Relaxed structures: GaAs0.5Sb0.5/GaAs0.8125Sb0.1875 on GaAs0.95Sb0.05(001)

Each layer is strained to the substrate's lattice, and an alloy is one quasirandom cell.

A superlattice of the two layers (As34Ga48Sb14), relaxed in r2SCAN:
96
Lattice="8.0243 0 0 0 8.0243 0 0 0 35.5391" pbc="T T T"
Ga 7.96 3.988 0.727
Ga 8.02 0.031 0.8
Ga 4.106 3.92 0.809
Ga 4.013 0.084 0.878
As 1.978 0.047 2.272
As 6.043 0.033 2.262
Sb 1.993 3.987 2.309
As 6.059 3.975 2.262
Ga 6.076 6.019 3.638
Ga 6.048 1.999 3.742
Ga 1.925 6.141 3.753
Ga 1.991 1.904 3.858
As 4.053 1.957 5.208
As 7.995 1.972 5.236
As 7.979 6.059 5.185
Sb 4.037 6.049 5.254
Ga 8.018 4.026 6.577
Ga 4.011 3.884 6.687
Ga 7.939 8.019 6.691
Ga 4.123 0.112 6.806
Sb 1.983 0.033 8.285
As 6.067 0.049 8.261
Sb 1.967 3.968 8.267
Sb 6.05 3.986 8.266
Ga 6.019 6.139 9.723
Ga 6.117 1.907 9.844
Ga 2.018 6.007 9.847
Ga 1.887 2.005 9.967
Sb 4.041 1.972 11.427
As 7.973 1.955 11.428
Sb 7.988 6.043 11.406
Sb 4.06 6.061 11.421
Ga 7.911 3.901 12.881
Ga 8.021 0.085 13.005
Ga 4.144 4.018 12.997
Ga 4.007 0.003 13.118
Sb 1.978 3.99 14.424
As 1.967 0.043 14.491
As 6.05 0.028 14.483
As 6.066 3.977 14.48
Ga 6.128 6.019 15.861
Ga 1.881 6.102 15.925
Ga 2.018 1.945 16.029
Ga 6.014 1.998 15.961
As 4.03 1.986 17.439
As 8.011 1.992 17.395
Sb 4.02 6.026 17.385
As 8.001 6.033 17.438
Ga 8.022 3.98 18.826
Ga 8.001 0.032 18.853
Ga 4.03 0.068 18.945
Ga 4.01 3.933 18.917
As 1.977 0.035 20.297
As 6.044 0.035 20.334
As 1.977 3.974 20.295
As 6.044 3.974 20.298
Ga 1.927 6.017 21.661
Ga 6.095 6.009 21.674
Ga 1.993 2.004 21.781
Ga 6.028 2.012 21.794
As 0.001 2.008 23.204
As 4.008 2.008 23.226
As 0.002 6.015 23.16
Sb 4.008 6.015 23.204
Ga 0.001 4.017 24.602
Ga -0.001 8.019 24.599
Ga 4.01 0.08 24.737
Ga 4.009 3.931 24.74
As 1.954 0.012 26.09
As 6.068 0.012 26.09
As 1.953 4 26.089
As 6.068 4 26.089
Ga 1.9 2.008 27.517
Ga 6.122 2.006 27.521
Ga 1.917 6.016 27.503
Ga 6.104 6.018 27.506
As 0.002 2.01 29.028
Sb 4.009 2.009 29.041
As 0.001 6.016 29.026
Sb 4.008 6.015 29.04
Ga 0.008 0.015 30.454
Ga 8.023 3.999 30.47
Ga 4.012 4.015 30.667
Ga 4.004 8.021 30.654
As 6.074 0.015 31.949
As 1.95 0.012 31.988
As 1.95 4 31.99
As 6.073 4.002 31.989
Ga 1.989 2.007 33.446
Ga 6.036 1.987 33.419
Ga 1.889 6.017 33.385
Ga 6.132 6.042 33.356
As 4.028 1.986 34.861
As 8.01 1.991 34.864
Sb 4.025 6.032 34.859
As 8.008 6.037 34.905
